Relaxed structures: ZrBrCl

Sheets with different numbers of (0001) layers were taken from layered ZrBrCl, stacked as in the bulk. Indices refer to the conventional cell of the ordered crystal (R3m). Each sheet stands free in vacuum, and its atoms and in-plane lattice relaxed.

ZrBrCl (R3m), relaxed in r2SCAN+D3(BJ) (our DFT code):
{"group": "R3m", "cell": {"a": 3.465, "c": 19.996}, "sites": [["Br", "3a", 0, 0, 0.4254], ["Cl", "3a", 0, 0, 0.2487], ["Zr", "3a", 0, 0, 0.9997]]}

ZrBrCl (R3m), relaxed in rVV10 (our DFT code):
{"group": "R3m", "cell": {"a": 3.506, "c": 19.97}, "sites": [["Br", "3a", 0, 0, 0.573], ["Cl", "3a", 0, 0, 0.7528], ["Zr", "3a", 0, 0, 0.0005]]}

ZrBrCl (R3m), relaxed in BEEF-vdW (VASP):
{"group": "R3m", "cell": {"a": 3.503, "c": 21.081}, "sites": [["Br", "3a", 0, 0, 0.5782], ["Cl", "3a", 0, 0, 0.7478], ["Zr", "3a", 0, 0, 0.0002]]}

A sheet of ZrBrCl (R3m), 1 layer, relaxed in r2SCAN+D3(BJ) (our DFT code):
3
Lattice="3.4677 0 0 -1.7339 3.0032 0 0 0 16.5898" pbc="T T F"
Br 1.734 1.001 6.525
Zr 0 2.002 8.379
Cl 1.734 1.001 10.067

A sheet of ZrBrCl (R3m), 1 layer, relaxed in rVV10 (our DFT code):
3
Lattice="3.5031 0 0 -1.7516 3.0338 0 0 0 16.5898" pbc="T T F"
Br 1.752 1.011 6.495
Zr 0 2.023 8.383
Cl 1.752 1.011 10.093

A sheet of ZrBrCl (R3m), 1 layer, relaxed in BEEF-vdW (VASP):
3
Lattice="3.498 0 0 -1.749 3.0293 0 0 0 16.5898" pbc="T T F"
Br 1.749 1.01 6.505
Zr 0 2.02 8.38
Cl 1.749 1.01 10.086

A sheet of ZrBrCl (R3m), 2 layers, relaxed in r2SCAN+D3(BJ) (our DFT code):
6
Lattice="3.4667 0 0 -1.7333 3.0022 0 0 0 23.2465" pbc="T T F"
Br 1.733 1.001 6.512
Zr 0 2.001 8.366
Cl 1.733 1.001 10.049
Br 0 0 13.198
Zr 1.733 1.001 15.049
Cl 0 0 16.737

A sheet of ZrBrCl (R3m), 2 layers, relaxed in rVV10 (our DFT code):
6
Lattice="3.504 0 0 -1.752 3.0345 0 0 0 23.2465" pbc="T T F"
Br 1.752 1.012 6.485
Zr 0 2.023 8.372
Cl 1.752 1.012 10.078
Br 0 0 13.165
Zr 1.752 1.012 15.05
Cl 0 0 16.76

A sheet of ZrBrCl (R3m), 2 layers, relaxed in BEEF-vdW (VASP):
6
Lattice="3.5003 0 0 -1.7501 3.0313 0 0 0 23.2465" pbc="T T F"
Br 1.75 1.01 6.301
Zr 0 2.021 8.175
Cl 1.75 1.01 9.88
Br 0 0 13.367
Zr 1.75 1.01 15.241
Cl 0 0 16.946

A sheet of ZrBrCl (R3m), 3 layers, relaxed in r2SCAN+D3(BJ) (our DFT code):
9
Lattice="3.4663 0 0 -1.7331 3.0019 0 0 0 29.9032" pbc="T T F"
Br 1.733 1.001 6.507
Zr 0 2.001 8.361
Cl 1.733 1.001 10.044
Br 0 0 13.186
Zr 1.733 1.001 15.036
Cl 0 0 16.718
Br 0 2.001 19.86
Zr 0 0 21.711
Cl 0 2.001 23.398

A sheet of ZrBrCl (R3m), 3 layers, relaxed in rVV10 (our DFT code):
9
Lattice="3.5046 0 0 -1.7523 3.0351 0 0 0 29.9032" pbc="T T F"
Br 1.752 1.012 6.479
Zr 0 2.023 8.366
Cl 1.752 1.012 10.072
Br 0 0 13.155
Zr 1.752 1.012 15.04
Cl 0 0 16.746
Br 0 2.023 19.829
Zr 0 0 21.714
Cl 0 2.023 23.423

A sheet of ZrBrCl (R3m), 3 layers, relaxed in BEEF-vdW (VASP):
9
Lattice="3.5007 0 0 -1.7504 3.0317 0 0 0 29.9032" pbc="T T F"
Br 1.75 1.011 6.094
Zr 0 2.021 7.968
Cl 1.75 1.011 9.672
Br 0 0 13.163
Zr 1.75 1.011 15.037
Cl 0 0 16.741
Br 0 2.021 20.232
Zr 0 0 22.105
Cl 0 2.021 23.811

A sheet of ZrBrCl (R3m), 4 layers, relaxed in r2SCAN+D3(BJ) (our DFT code):
12
Lattice="3.4662 0 0 -1.7331 3.0018 0 0 0 36.5599" pbc="T T F"
Br 1.733 1.001 6.507
Zr 0 2.001 8.362
Cl 1.733 1.001 10.045
Br 0 0 13.184
Zr 1.733 1.001 15.034
Cl 0 0 16.716
Br 0 2.001 19.846
Zr 0 0 21.696
Cl 0 2.001 23.378
Br 1.733 1.001 26.515
Zr 0 2.001 28.367
Cl 1.733 1.001 30.054

A sheet of ZrBrCl (R3m), 4 layers, relaxed in rVV10 (our DFT code):
12
Lattice="3.5049 0 0 -1.7524 3.0353 0 0 0 36.5599" pbc="T T F"
Br 1.752 1.012 6.479
Zr 0 2.024 8.366
Cl 1.752 1.012 10.072
Br 0 0 13.152
Zr 1.752 1.012 15.036
Cl 0 0 16.742
Br 0 2.024 19.816
Zr 0 0 21.7
Cl 0 2.024 23.406
Br 1.752 1.012 26.486
Zr 0 2.024 28.37
Cl 1.752 1.012 30.079

A sheet of ZrBrCl (R3m), 4 layers, relaxed in BEEF-vdW (VASP):
12
Lattice="3.5011 0 0 -1.7505 3.032 0 0 0 36.5599" pbc="T T F"
Br 1.751 1.011 5.896
Zr 0 2.021 7.77
Cl 1.751 1.011 9.475
Br 0 0 12.964
Zr 1.751 1.011 14.837
Cl 0 0 16.542
Br 0 2.021 20.023
Zr 0 0 21.896
Cl 0 2.021 23.601
Br 1.751 1.011 27.083
Zr 0 2.021 28.955
Cl 1.751 1.011 30.66
